Relaxed surfaces of NaV2O5 (P-1)

Miller indices refer to the conventional cell with roughly a = 7.9 Å, b = 7.2 Å, c = 9.8 Å, alpha = 90.0°, beta = 130.2°, gamma = 103.2°. A slab's termination, or an adsorbate's site, needn't be the most stable one. Unless it was free, the lattice is the bulk crystal's, which may come from another functional.

A (100) slab (8 Na, 40 O and 16 V atoms), relaxed in r2SCAN with the first 20 atoms held:
64
Lattice="7.2361 0 0 -0.0034 9.8199 0 0 0 26.4151" pbc="T T F"
V 1.794 6.572 11.294
V 5.436 6.589 11.327
O 1.781 4.819 11.641
O 5.446 4.814 11.644
O 3.587 0.232 11.676
O 0.03 0.288 11.671
O 1.698 7.258 12.744
O 5.538 7.246 12.791
Na 3.609 4.145 13.003
Na 1.805 9.602 13.208
Na 5.423 9.602 13.208
Na 0.005 5.239 13.412
O 5.313 2.138 13.624
O 1.916 2.126 13.671
O 3.584 9.096 14.745
O 0.027 9.152 14.739
O 1.833 4.564 14.774
O 5.404 4.57 14.772
V 1.82 2.812 15.121
V 5.414 2.795 15.088
Na 1.828 0.249 7.794
O 0.031 7.322 7.804
Na 7.199 5.127 7.905
O 3.585 7.27 7.868
O 5.41 4.315 8.935
O 1.805 4.366 8.898
O 3.645 9.705 8.972
O 7.209 9.734 8.971
V 3.63 7.948 9.3
V 7.221 7.968 9.279
O 1.817 1.639 9.823
O 1.798 7.949 9.89
O 5.434 7.93 9.916
O 5.424 1.636 10.013
V 3.623 1.12 10.336
V 7.232 1.143 10.31
V 5.418 3.539 10.345
V 1.809 3.551 10.288
O -0.002 6.538 10.625
O 0.007 3.051 10.653
O 3.602 3.041 10.773
O 3.611 6.616 10.767
O 0.013 6.347 15.622
O 0.002 2.783 15.69
O 3.614 2.824 15.742
O 3.606 6.332 15.785
V 1.805 5.833 16.129
V 5.423 5.845 16.071
V 3.619 8.251 16.112
V 7.228 8.253 16.07
O 5.434 7.748 16.4
O 1.802 1.437 16.531
O 5.429 1.462 16.507
O 1.79 7.746 16.592
V 7.22 1.408 17.108
V 3.628 1.451 17.152
O 3.642 9.493 17.445
O 7.201 9.481 17.435
O 1.709 5.022 17.519
O 5.506 5.073 17.483
O 0.031 2.07 18.578
O 3.575 2.091 18.603
Na 7.196 4.254 18.639
Na 1.809 9.157 18.614

A (001) slab (8 Na, 40 O and 16 V atoms, net moment 0.3 μB), relaxed in r2SCAN with the first 27 atoms held:
64
Lattice="7.2361 0 0 1.8076 7.74 0 0 0 28.4076" pbc="T T F"
O 7.23 1.899 11.714
O 3.616 1.869 11.819
V 7.222 3.84 11.829
V 3.627 3.827 11.864
V 1.794 1.445 12.145
V 5.436 1.432 12.18
O 1.806 3.403 12.19
O 5.428 3.373 12.295
Na 1.813 6.715 12.55
O 3.64 5.248 12.947
O 7.212 5.253 12.949
O 1.698 0.813 13.619
O 5.538 0.77 13.642
V 3.617 5.062 14.782
V 7.231 5.095 14.765
O 5.418 5.658 14.942
O 1.815 5.755 14.863
O 3.584 3.464 15.005
O 7.263 3.505 15.043
Na 1.805 2.019 15.682
Na 5.423 2.019 15.682
O 3.584 0.533 16.322
O 7.263 0.574 16.36
O 7.237 6.12 16.423
O 3.603 6.023 16.502
V 1.801 6.716 16.583
V 5.423 6.683 16.599
O 7.283 6.609 7.434
O 3.66 6.651 7.44
O 5.414 4.39 7.632
V 1.929 6.005 7.627
V 5.546 6.009 7.638
O 1.824 4.389 7.703
Na 3.647 3.065 8.511
Na 7.222 3.069 8.518
O 5.424 1.497 8.739
O 1.819 1.512 8.768
O 1.82 6.954 9.221
V 3.61 7.695 9.222
V 7.233 7.684 9.223
O 5.397 6.94 9.27
O 7.143 4.481 10.349
O 3.701 4.434 10.37
O 1.789 0.023 11.098
O 7.249 7.731 11.062
Na 5.447 6.405 11.759
O 1.933 3.182 17.712
O 5.293 3.257 17.669
O 1.816 6.531 18.391
O 5.403 6.541 18.382
Na 3.602 5.087 19.026
O 5.415 0.612 19.099
V 1.809 2.639 19.24
V 5.423 2.677 19.183
O 1.812 0.566 19.353
V 7.202 0.173 19.52
O 7.225 2.108 19.459
V 3.647 0.187 19.551
O 3.63 2.109 19.6
O 1.789 3.964 20.204
O 5.448 3.983 20.175
Na 7.24 5.357 20.778
O 5.613 7.221 20.967
O 8.853 7.246 20.956

A (001) slab (8 Na, 40 O and 16 V atoms, net moment 1 μB), relaxed in r2SCAN with the first 27 atoms held:
64
Lattice="7.2361 0 0 1.8076 7.74 0 0 0 28.4076" pbc="T T F"
O 7.23 1.899 11.714
O 3.616 1.869 11.819
V 7.222 3.84 11.829
V 3.627 3.827 11.864
V 1.794 1.445 12.145
V 5.436 1.432 12.18
O 1.806 3.403 12.19
O 5.428 3.373 12.295
Na 1.813 6.715 12.55
O 3.64 5.248 12.947
O 7.212 5.253 12.949
O 1.698 0.813 13.619
O 5.538 0.77 13.642
V 3.617 5.062 14.782
V 7.231 5.095 14.765
O 5.418 5.658 14.942
O 1.815 5.755 14.863
O 3.584 3.464 15.005
O 7.263 3.505 15.043
Na 1.805 2.019 15.682
Na 5.423 2.019 15.682
O 3.584 0.533 16.322
O 7.263 0.574 16.36
O 7.237 6.12 16.423
O 3.603 6.023 16.502
V 1.801 6.716 16.583
V 5.423 6.683 16.599
O 7.242 6.678 7.435
O 3.683 6.684 7.473
O 1.811 4.416 7.629
V 1.899 6.046 7.582
O 5.415 4.414 7.654
V 5.532 6.032 7.656
Na 3.616 3.121 8.471
Na 7.245 3.107 8.486
O 1.837 1.544 8.782
O 5.406 1.555 8.774
O 1.808 7.043 9.187
V 3.608 7.721 9.212
V 7.235 7.734 9.218
O 5.411 6.961 9.288
O 3.7 4.44 10.375
O 7.144 4.485 10.353
O 1.783 0.03 11.089
O 5.447 0.015 11.084
Na 5.438 6.387 11.721
O 1.93 3.183 17.709
O 5.295 3.258 17.666
O 1.816 6.531 18.39
O 5.403 6.54 18.386
Na 3.603 5.089 19.032
O 5.416 0.613 19.097
V 1.809 2.639 19.237
V 5.422 2.677 19.18
O 1.81 0.568 19.352
V 3.647 0.185 19.55
V 7.202 0.174 19.518
O 7.225 2.109 19.458
O 3.629 2.109 19.594
O 1.789 3.964 20.203
O 5.446 3.982 20.174
Na 7.238 5.356 20.776
O 5.613 7.223 20.968
O 8.852 7.247 20.954

A (10-1) slab (16 Na, 80 O and 32 V atoms, net moment 0.1 μB), relaxed in r2SCAN with the first 52 atoms held:
128
Lattice="7.675 0 0 3.415 14.0636 0 0 0 30.0866" pbc="T T F"
V 3.747 2.811 12.191
V 4.581 6.336 12.162
V 5.455 9.843 12.191
V 6.288 13.368 12.162
O 1.953 3.223 12.311
O 2.819 6.784 12.306
O 3.661 10.254 12.311
O 4.527 13.815 12.306
O 6.454 0.412 13.474
O 7.285 3.706 13.513
O 8.162 7.444 13.474
O 8.993 10.738 13.513
O 4.225 2.729 13.73
O 5.095 6.178 13.683
O 5.933 9.761 13.73
O 6.802 13.21 13.683
V 1.147 3.432 13.892
V 1.971 6.979 13.884
V 2.854 10.464 13.892
V 3.678 14.011 13.884
O 1.208 1.564 14.268
O 1.957 5.109 14.256
O 2.916 8.596 14.268
O 3.664 12.141 14.256
Na 4.673 0.727 15.043
Na 5.527 4.243 15.043
Na 6.381 7.759 15.043
Na 7.234 11.275 15.043
O 1.422 3.377 15.831
O 2.17 6.922 15.818
O 3.129 10.409 15.831
O 3.878 13.954 15.818
V 1.408 1.507 16.202
V 2.232 5.054 16.194
V 3.115 8.539 16.202
V 3.939 12.086 16.194
O 5.959 2.308 16.403
O 6.828 5.757 16.356
O 7.666 9.34 16.403
O 8.536 12.789 16.356
O 2.892 1.042 16.613
O 3.769 4.78 16.574
O 4.599 8.074 16.613
O 5.476 11.812 16.574
O 0.559 1.703 17.781
O 1.425 5.264 17.775
O 2.267 8.734 17.781
O 3.133 12.295 17.775
V 6.473 2.15 17.925
V 7.307 5.675 17.896
V 8.18 9.182 17.925
V 9.014 12.707 17.896
O 8.805 10.977 6.929
O 10.336 13.695 7.3
Na 5.637 9.995 7.484
O 8.878 8.345 7.724
O 7.368 2.32 7.808
O 8.048 5.417 7.896
Na 4.75 6.198 7.88
O 3.474 10.109 7.924
V 9.507 10.096 8.067
V 6.537 0.81 8.272
O 4.728 0.912 8.625
V 8.154 3.74 8.58
V 8.913 6.861 8.583
O 5.921 7.948 8.722
O 2.018 3.425 8.842
O 5.204 4.219 8.778
O 2.771 6.411 8.889
O 6.501 11.482 8.853
O 9.062 10.67 9.736
O 6.764 0.332 9.945
O 7.523 3.841 10.193
O 8.261 7.173 10.153
V 7.29 11.281 10.227
V 4.84 0.713 10.341
V 5.635 4.196 10.326
V 6.421 7.769 10.269
Na 3.092 12.135 10.703
O 5.962 5.998 10.86
O 7.84 13.025 10.932
Na 1.795 5.139 11.005
O 6.95 9.496 10.969
O 5.328 2.403 11.078
O 3.333 1.056 11.473
Na 7.721 1.865 11.508
O 4.121 4.551 11.514
Na 9.29 8.936 11.451
O 5.034 8.094 11.567
O 5.866 11.622 11.565
O 5.981 0.384 18.483
O 6.893 3.926 18.536
Na 3.428 6.605 18.515
O 7.703 7.46 18.503
O 8.672 10.926 18.68
Na 1.991 3.257 18.896
Na 5.028 13.743 18.986
O 5.808 6.035 19.103
O 6.636 9.621 19.057
Na 3.517 10.307 19.065
O 7.457 13.016 19.145
O 5.035 2.491 19.204
V 6.246 7.81 19.724
V 5.467 4.247 19.822
V 7.121 11.261 19.78
V 4.648 0.708 19.897
O 4.376 8.24 19.948
O 3.597 4.788 19.972
O 5.204 11.616 20.259
O 2.869 1.242 20.352
O 0.804 2.858 20.862
O 5.433 0.518 21.285
O 6.726 7.714 21.252
O 5.938 4.151 21.381
O 1.536 5.661 21.448
O 2.351 8.695 21.537
O 7.328 11.11 21.495
V 3.05 5.133 21.587
V 3.871 8.249 21.619
V 2.062 2.158 21.663
V 5.536 11.138 21.919
Na 6.841 1.968 22.231
O 3.994 6.547 22.235
Na 7.154 5.82 22.292
O 3.028 3.585 22.402
O 4.777 9.594 22.393
O 1.376 1.267 22.831
O 5.177 12.278 22.944

A (1-21) slab (16 Na, 80 O and 32 V atoms), relaxed in r2SCAN with the first 58 atoms held:
128
Lattice="9.2227 0 0 4.2011 15.3326 0 0 0 27.6926" pbc="T T F"
V 4.018 5.307 11.345
V 6.076 12.966 11.348
O 1.178 2.624 11.543
O 7.099 2.8 11.597
O 3.846 3.392 11.64
O 9.139 10.511 11.561
O 3.32 6.927 11.717
O 5.856 11.051 11.701
O 5.394 14.584 11.679
V 6.646 1.312 12.027
V 8.767 9.007 12.015
Na 5.704 7.751 12.128
Na 8.854 4.24 12.39
Na 10.955 11.906 12.39
Na 2.782 0.729 12.651
V 11.062 7.168 12.753
V 13.143 14.806 12.765
O 5.165 1.553 13.062
O 4.64 5.088 13.14
O 7.292 9.229 13.1
O 6.83 12.761 13.078
O 10.609 5.68 13.182
O 7.307 5.856 13.237
O 12.77 13.302 13.218
V 4.467 3.173 13.434
V 6.611 10.847 13.431
O 9.562 13.576 13.394
O 9.874 8.527 13.487
O 7.706 0.785 13.562
O 0.807 0.3 14.131
O 2.84 7.89 14.206
O 3.153 2.842 14.299
V 6.103 5.57 14.262
V 8.247 13.244 14.259
O 9.166 3.116 14.475
O 5.407 10.561 14.456
O 11.328 10.738 14.51
O 5.884 3.656 14.615
O 5.422 7.189 14.593
O 8.075 11.329 14.553
O 7.549 14.865 14.63
V 8.794 1.612 14.928
V 10.875 9.25 14.94
Na 5.732 0.356 15.041
Na 1.76 4.511 15.303
Na 3.86 12.178 15.303
Na 7.01 8.666 15.565
V 3.948 7.411 15.678
V 6.068 15.105 15.666
O 7.32 1.834 16.013
O 6.858 5.366 15.991
O 9.394 9.491 15.976
O 3.575 5.907 16.131
O 8.868 13.026 16.053
O 5.615 13.617 16.096
O 11.536 13.794 16.15
V 6.639 3.452 16.344
V 8.696 11.111 16.347
O 2.934 5.213 7.364
O 5.202 13.178 7.674
O 7.427 7.31 8.448
O 9.335 15.049 8.439
V 1.839 5.039 8.501
Na 6.671 14.669 8.478
O 5.392 2.526 8.627
O 3.661 10.976 8.598
V 3.967 12.698 8.606
O 11.968 13.915 8.648
O 1.292 3.397 8.711
O 10.148 6.547 8.676
O 7.335 10.079 8.7
V 4.694 1.19 9.219
V 6.726 8.676 9.23
O 3.008 1.404 9.626
Na 6.722 4.055 9.567
Na 8.705 11.617 9.572
Na 2.687 8.076 9.716
O 5.071 8.906 9.801
V 8.726 6.811 9.86
V 10.677 14.445 9.894
O 2.642 4.909 10.131
O 7.233 13.218 10.246
O 4.526 12.557 10.315
V 2.237 3.009 10.387
O 8.397 5.328 10.396
V 4.351 10.605 10.391
O 5.337 5.663 10.496
O 10.19 13.036 10.493
O 5.497 0.641 10.7
O 7.587 8.212 10.741
O 9.949 7.671 11.185
O 3.066 10.161 11.256
O 11.918 15.197 11.278
O 0.796 1.221 16.415
O 9.648 6.257 16.437
O 2.765 8.747 16.508
O 3.016 0.445 16.993
O 5.127 8.206 16.951
O 2.524 3.382 17.2
O 7.377 10.754 17.197
V 8.363 5.813 17.302
O 4.317 11.09 17.297
V 10.478 13.408 17.306
O 5.481 3.199 17.447
O 8.188 3.861 17.377
O 10.072 11.508 17.561
V 2.038 1.973 17.799
V 3.988 9.606 17.833
O 7.643 7.512 17.892
Na 10.027 8.342 17.977
Na 4.01 4.801 18.121
Na 5.993 12.363 18.126
O 9.706 15.014 18.067
V 5.989 7.742 18.462
V 8.021 15.228 18.473
O 0.747 2.502 19.044
O 5.379 6.339 18.993
O 11.789 9.871 19.016
O 11.422 13.02 18.981
V 8.747 3.72 19.086
O 9.054 5.441 19.094
O 7.322 13.892 19.065
Na 6.044 1.749 19.214
O 5.287 9.107 19.245
V 10.876 11.379 19.192
O 3.379 1.369 19.254
O 7.512 3.24 20.018
O 9.78 11.204 20.329

A (12-1) slab (16 Na, 80 O and 32 V atoms), relaxed in r2SCAN:
128
Lattice="7.675 0 0 -2.6255 18.2177 0 0 0 25.9702" pbc="T T F"
O 0.13 1.894 7.34
O 2.797 10.915 7.384
O 5.512 6.584 7.57
O 0.398 15.757 7.582
O 2.799 8.053 7.7
O -2.276 17.288 7.696
O 4.726 3.749 7.903
O -0.683 12.943 7.858
O 0.331 9.476 7.98
O 5.542 0.29 8.178
Na 2.61 16.076 8.308
V 4.34 7.582 8.354
V -0.785 16.747 8.393
V 7.096 0.505 8.545
V 0.407 3.088 8.541
Na 1.524 6.031 8.528
V 1.843 9.564 8.468
O 1.955 13.673 8.531
Na 3.696 1.778 8.588
Na -1.555 10.872 8.606
V 2.818 12.143 8.59
O 1.984 3.458 8.708
O -0.452 4.614 8.723
V 5.329 4.98 8.712
V 0.078 14.079 8.673
O 4.972 8.858 9.159
O 4.307 12.388 9.21
O -0.119 18.028 9.167
O 3.891 6.185 9.397
O -1.17 15.399 9.474
O 1.948 11.1 9.74
O -0.185 2 9.823
O 1.906 8.699 10.301
O 4.579 17.834 10.349
O -0.102 13.533 10.616
O 5.15 4.508 10.694
O 2.149 16.548 10.792
O 4.238 1.81 10.901
O 1.824 5.996 10.921
O -0.911 10.847 10.934
O 4.43 15.15 10.951
O -0.427 7.37 11.129
V 3.651 5.69 11.238
V -1.461 14.795 11.259
Na -0.258 4.736 11.473
V 1.124 7.5 11.541
Na 5.45 8.883 11.466
V 2.182 10.249 11.471
Na 3.551 12.996 11.475
V 3.614 16.618 11.466
Na 0.356 17.988 11.514
V 7.401 1.141 11.553
V 4.779 2.998 11.848
O 3.731 10.485 11.837
V -0.386 12.094 11.806
O 4.119 6.956 12.125
O 1.186 1.222 12.228
O 6.5 2.604 12.184
O 1.335 11.729 12.162
O -0.897 15.979 12.199
O 3.339 4.206 12.34
O -1.874 13.26 12.306
O 3.81 18.151 12.634
O 1.474 9.009 12.697
O 1.166 6.774 13.336
O 3.502 15.915 13.273
O 4.263 2.5 13.63
O 6.416 5.485 13.742
O -0.825 11.664 13.664
O 1.102 4.103 13.787
O 5.873 8.946 13.771
O 3.642 13.196 13.808
O 0.857 17.968 13.845
V 2.823 3.709 14.122
O 1.246 14.44 14.133
V 5.363 12.83 14.164
V 0.201 5.566 14.417
V 3.852 17.425 14.429
Na 0.185 1.971 14.498
Na 4.62 6.936 14.456
V 1.362 8.306 14.504
Na 1.425 11.929 14.495
V 2.795 14.676 14.499
Na -0.474 16.041 14.504
V 3.951 1.016 14.732
V -1.237 10.13 14.711
O -2.272 17.555 14.842
O 5.778 0.711 15.049
O 0.546 9.774 15.019
O -1.788 14.078 15.036
O 3.364 4.897 15.069
O 2.828 8.376 15.178
O 2.452 2.199 15.276
O 5.078 11.391 15.354
O 0.398 7.09 15.621
O 3.07 16.226 15.67
O 0.112 4.707 16.147
O 3.029 13.825 16.23
O 6.147 9.525 16.497
O 3.711 0.522 16.573
O 5.096 6.897 16.803
O 0.67 12.536 16.761
O 0.004 16.066 16.811
O 0.378 2.093 17.247
V 2.273 1.727 17.258
O 5.618 3.249 17.262
V 4.898 10.845 17.297
Na 6.078 0.676 17.443
V -0.48 3.619 17.429
Na 3.906 4.929 17.383
V 0.506 6.201 17.425
O 3.021 11.251 17.439
V 2.159 12.781 17.38
Na -1.143 14.053 17.364
V 3.134 15.36 17.502
V 5.762 8.178 17.578
V 0.636 17.343 17.616
Na 2.367 8.849 17.662
O 2.06 6.417 17.792
O 4.645 15.448 17.991
O 2.876 2.958 18.068
O 5.659 11.982 18.112
O -0.423 7.636 18.274
O 2.178 16.872 18.27
O 2.09 0.123 18.4
O 4.579 9.167 18.388
O -0.203 4.812 18.63
O 2.179 14.01 18.586

A (021) slab (16 Na, 80 O and 32 V atoms), relaxed in r2SCAN with the first 58 atoms held:
128
Lattice="7.9483 0 0 3.0755 17.795 0 0 0 27.7407" pbc="T T F"
V 0.952 4.445 11.351
V 6.472 13.328 11.392
O 4.326 2.416 11.593
O 2.51 8.055 11.635
O 8.076 16.956 11.572
O 7.527 3.333 11.708
O 2.841 4.793 11.658
O 5.085 12.258 11.745
O 8.382 13.609 11.726
V 4.074 8.057 12.035
Na 3.66 14.327 12.141
V 9.617 16.947 12.053
Na 3.135 0.507 12.414
Na 8.647 9.405 12.414
Na 5.686 4.482 12.687
V 7.677 1.862 12.775
V 5.271 10.752 12.794
O 0.964 5.2 13.102
O 4.261 6.551 13.083
O 9.767 15.477 13.12
O 6.836 10.754 13.193
O 6.504 14.016 13.17
O 5.02 16.393 13.235
O 1.269 1.854 13.256
V 2.874 5.481 13.436
O 7.448 7.603 13.434
O 6.678 0.364 13.519
V 8.393 14.365 13.477
O 4.339 9.2 13.57
O 6.62 2.694 14.171
O 4.282 11.53 14.221
O 3.511 4.291 14.306
V 8.086 6.413 14.305
V 5.641 15.325 14.264
O 4.124 1.14 14.548
O 1.742 10.041 14.485
O 9.015 13.296 14.505
O 2.047 6.694 14.639
O 4.268 14.213 14.62
O 7.53 15.673 14.571
O 6.699 5.343 14.658
V 5.688 1.142 14.947
V 3.282 10.032 14.966
Na 5.273 7.412 15.054
Na 2.312 2.49 15.327
Na 7.824 11.387 15.327
Na 10.375 15.362 15.6
V 6.885 3.837 15.706
V 4.418 12.742 15.688
O 3.432 8.562 16.033
O 5.653 16.08 16.015
O 8.95 17.431 15.996
O 8.449 3.839 16.105
O 8.118 7.101 16.083
O 6.634 9.478 16.148
O 5.958 12.733 16.168
V 7.563 16.361 16.348
V 2.059 7.449 16.389
O 1.4 3.456 7.475
O 6.568 12.463 7.564
O 6.066 7.18 8.498
V 7.24 11.402 8.538
O 3.615 16.129 8.47
V 1.878 2.41 8.568
O 8.995 11.482 8.596
O 0.653 1.141 8.709
O 6.143 10.029 8.723
O 3.628 2.37 8.788
O 3.425 6.375 8.784
O 8.904 15.339 8.763
V 4.937 6.148 9.311
V 10.425 15.09 9.252
Na 6.605 2.495 9.622
Na 1.503 7.304 9.568
Na 6.983 16.208 9.552
Na 4.115 11.329 9.75
O 5.134 4.464 9.833
O 2.68 13.422 9.79
V 6.229 8.565 9.889
V 3.803 17.485 9.888
O 1.748 3.165 10.216
O 7.23 12.065 10.233
O 8.281 5.543 10.371
O 7.752 8.599 10.416
V 9.173 12.285 10.364
O 5.332 17.53 10.401
V 3.671 3.377 10.466
O 5.821 14.496 10.5
O 5.148 7.141 10.775
O 10.694 16.021 10.774
O 7.535 0.643 11.228
O 5.065 9.556 11.227
O 1.974 11.161 11.242
O 1.037 0.733 16.499
O 5.895 2.338 16.514
O 3.424 11.252 16.513
O 5.811 4.753 16.965
O 3.341 13.669 16.967
O 8.214 15.193 17.241
O 3.207 3.296 17.324
V 7.289 8.517 17.275
O 8.703 12.159 17.34
O 2.678 6.351 17.37
V 4.862 17.404 17.377
O 9.212 8.729 17.525
O 6.805 17.624 17.507
V 4.731 3.329 17.852
O 5.826 7.43 17.907
V 2.284 12.205 17.853
Na 6.845 0.565 17.991
O 3.407 16.267 17.951
Na 4.355 9.399 18.119
Na 1.508 4.59 18.172
Na 7.051 13.481 18.189
V 6.022 5.746 18.43
V 3.61 14.599 18.489
O 4.816 1.865 19.018
O 7.535 5.52 18.957
O 7.331 9.524 18.953
O 2.358 10.753 19.032
O 5.131 14.351 18.978
O 1.964 0.413 19.145
V 3.72 0.492 19.203
O 4.894 4.714 19.243
V 9.081 9.484 19.173
O 2.472 13.56 19.271
O 7.467 17.226 20.177
O 1.611 8.438 20.266

A (10-1) slab (16 Na, 80 O and 32 V atoms, net moment 2 μB), relaxed in r2SCAN:
128
Lattice="7.675 0 0 3.415 14.0636 0 0 0 29.5511" pbc="T T F"
O 6.11 9.364 6.805
O 6.223 12.059 7.378
O 3.64 0.996 7.52
O 4.522 3.926 7.46
Na 7.088 2.047 7.868
Na 8.132 9.124 7.904
V 5.553 10.432 7.891
V 4.431 5.644 8.11
O 2.961 6.51 8.103
O 3.762 10.363 8.097
V 3.521 2.647 8.218
O 1.876 3.111 8.186
V 6.148 13.623 8.182
O 4.485 14.024 8.183
O 8.224 7.395 9.331
O 6.206 9.996 9.345
O 9.09 10.721 9.352
O 6.361 0.445 9.48
O 7.218 3.705 9.522
O 5.227 5.968 9.488
V 2.048 6.941 9.738
V 2.962 10.445 9.697
O 6.579 13.387 9.728
O 3.956 2.61 9.782
V 1.092 3.439 9.909
V 3.596 14.032 9.882
O 3.041 8.612 10.049
O 3.714 12.109 10.131
O 2.065 5.064 10.18
O 1.156 1.561 10.268
Na 6.379 7.732 10.818
Na 7.256 11.317 10.936
Na 5.497 4.201 11.035
Na 4.628 0.716 11.073
O 2.218 6.939 11.664
O 3.127 10.394 11.652
O 1.418 3.385 11.831
O 3.848 13.921 11.794
V 3.144 8.541 12.043
V 2.263 5.066 12.105
V 3.944 12.054 12.093
V 1.384 1.501 12.168
O 5.962 2.293 12.311
O 6.821 5.79 12.253
O 7.644 9.321 12.279
O 8.532 12.765 12.27
O 3.79 4.802 12.541
O 4.63 8.104 12.469
O 5.475 11.766 12.481
O 2.862 1.022 12.585
O 2.27 8.738 13.62
O 0.544 1.695 13.74
O 1.419 5.321 13.673
O 3.119 12.227 13.677
V 6.46 2.155 13.841
V 7.306 5.697 13.788
V 8.176 9.165 13.795
V 9.017 12.677 13.809
O 5.957 0.39 14.399
O 7.677 7.446 14.425
O 6.9 3.942 14.476
Na 3.422 6.638 14.465
O 8.609 10.915 14.484
Na 5.12 13.6 14.5
Na 1.614 3.371 15.039
O 5.807 6.05 15.027
O 7.523 13.024 15.045
O 5.05 2.511 15.119
O 6.739 9.516 15.085
Na 3.312 10.324 15.069
V 4.547 0.747 15.678
V 5.404 4.29 15.709
V 6.239 7.799 15.718
V 7.116 11.264 15.726
O 2.79 1.211 15.792
O 3.624 4.732 15.851
O 4.475 8.225 15.903
O 5.328 11.643 15.852
O 0.48 1.887 16.951
O 2.966 12.169 16.976
O 1.279 5.179 17.063
O 9.789 8.861 17.054
O 5.051 0.609 17.207
O 5.89 4.207 17.247
O 6.777 7.642 17.231
O 7.606 11.162 17.26
V 1.956 1.402 17.368
V 2.813 4.901 17.441
V 4.491 11.9 17.418
V 3.6 8.423 17.482
O 5.337 13.58 17.696
O 2.917 3.034 17.753
O 3.617 6.569 17.876
O 4.525 10.027 17.864
Na 6.372 2.197 18.437
Na 8.933 12.752 18.448
Na 7.159 5.658 18.584
Na 8.043 9.224 18.713
O 2.18 1.335 19.27
O 4.686 11.906 19.343
O 3.06 4.846 19.399
O 3.707 8.357 19.471
V 5.68 13.519 19.616
O 7.045 0.315 19.741
V 3.159 2.92 19.669
O 7.782 3.602 19.787
V 3.785 6.517 19.831
V 4.688 10.03 19.792
O 9.211 11.009 20.012
O 7.233 13.224 19.97
O 4.656 2.444 20.074
O 5.333 6.257 20.184
O 8.218 6.999 20.157
O 6.189 9.584 20.201
V 7.517 0.269 21.297
O 2.216 3.01 21.312
V 8.231 3.38 21.329
O 4.876 13.817 21.328
O 2.975 6.607 21.422
O 3.787 10.466 21.411
V 10.002 11.363 21.385
Na 4.478 0.65 21.547
V 8.855 6.56 21.618
Na 6.269 7.859 21.636
O 7.357 1.911 21.995
O 9.863 13.096 22.046
O 8.151 4.95 22.13
O 8.307 7.641 22.697

A (-221) slab (16 Na, 80 O and 32 V atoms), relaxed in r2SCAN with the first 60 atoms held:
128
Lattice="9.4539 0 0 -4.0958 14.7915 0 0 0 25.9685" pbc="T T F"
O 3.837 3.754 10.716
O 1.063 7.642 10.834
O 1.718 11.221 10.792
O 3.142 0.245 10.869
O 4.61 11.066 10.909
O 6.659 3.625 10.979
O 0.369 5.059 10.951
V 3.001 2.044 11.133
O -1.517 12.416 11.104
V 0.924 9.454 11.15
Na 3.313 7.179 11.443
Na -0.557 2.926 11.511
V -0.094 6.479 11.543
V 6.361 6.804 11.471
Na -2.605 10.322 11.511
V 4.338 14.164 11.479
Na 0.931 13.464 11.579
V -2.117 13.839 11.551
V 5.339 3.808 11.889
O 5.761 8.228 11.919
V 3.32 11.189 11.872
O 1.681 2.227 12.044
O 7.971 0.793 12.072
O -0.366 9.577 12.113
O 5.198 5.607 12.153
O 2.526 9.423 12.231
O 3.181 13.001 12.189
O 4.503 2.098 12.306
O -3.711 13.609 12.641
O -1.69 6.317 12.666
O 0.606 6.623 13.302
O -1.469 14.122 13.327
O 5.844 3.516 13.738
O 3.866 10.841 13.662
O 3.171 7.332 13.815
O 1.092 14.73 13.78
O -0.719 3.362 13.855
O -2.766 10.712 13.925
O 0.399 12.146 13.897
O 2.609 4.712 14.05
V 5.049 1.75 14.096
V 3.03 9.131 14.079
V -0.991 6.46 14.425
V -3.063 13.891 14.417
Na 3.343 14.266 14.389
Na 1.52 2.617 14.457
Na 5.056 5.76 14.525
V 2.009 6.135 14.497
Na -0.527 10.013 14.457
V -0.064 13.566 14.489
V 7.445 3.485 14.818
V 5.369 10.895 14.835
O 0.432 0.523 14.865
O -1.453 7.88 15.018
O 1.711 9.314 14.99
O 3.76 1.873 15.059
O 7.307 5.297 15.135
O 5.228 12.694 15.099
O 6.651 1.718 15.177
O 4.533 9.185 15.252
O 5.563 7.267 7.373
O 3.492 14.591 7.367
O 1.628 3.718 7.586
O -0.45 11.2 7.619
O 0.832 0.674 7.689
O -1.236 8.159 7.679
O 4.641 3.607 7.898
O 7.78 5.397 8.018
O 2.549 11.03 7.976
O 5.665 12.727 8.011
V 0.984 2.279 8.337
V -1.101 9.746 8.348
Na -1.388 13.272 8.282
Na 0.688 5.73 8.426
V 7.134 6.797 8.489
V 5.058 14.14 8.489
Na 6.828 3.228 8.645
V 4.366 7.019 8.585
Na 4.738 10.548 8.625
V 2.288 14.475 8.593
V 3.311 3.88 8.725
O 3.107 5.791 8.675
V 1.209 11.336 8.781
O 1.02 13.246 8.773
O 5.802 1.133 8.996
O -0.384 2.594 9.174
O 3.762 8.411 9.168
O -2.475 10.033 9.182
O 2.445 2.219 9.351
O 0.339 9.678 9.391
O 5.612 6.46 9.733
O 3.539 13.962 9.766
O -1.537 7.018 10.323
O -3.556 14.318 10.308
O 0.452 5.921 15.645
O -1.624 13.413 15.66
O 2.758 6.479 16.236
O 0.734 13.769 16.203
O 8.03 3.261 16.577
O 5.924 10.72 16.617
O 1.39 2.906 16.786
O 4.608 4.528 16.801
O -0.701 10.345 16.795
O 2.568 11.806 16.973
V 7.161 1.603 17.188
V 5.059 9.059 17.243
O 3.254 14.484 17.195
Na 3.632 2.391 17.343
O 5.262 7.148 17.294
Na 1.541 9.712 17.323
V 4.003 5.921 17.384
V 1.985 13.256 17.376
V 1.235 6.143 17.48
Na -1.772 7.209 17.543
V -0.784 13.591 17.479
V 0.016 3.193 17.621
V -2.069 10.66 17.632
Na -3.793 14.459 17.687
O 2.704 0.212 17.957
O 5.821 1.909 17.992
O 0.589 7.543 17.95
O 3.728 9.332 18.071
O 8.819 1.74 18.349
O 0.151 4.78 18.29
O -1.916 12.265 18.279
O 6.741 9.221 18.382
O 2.806 5.672 18.595
O 0.782 13.14 18.602
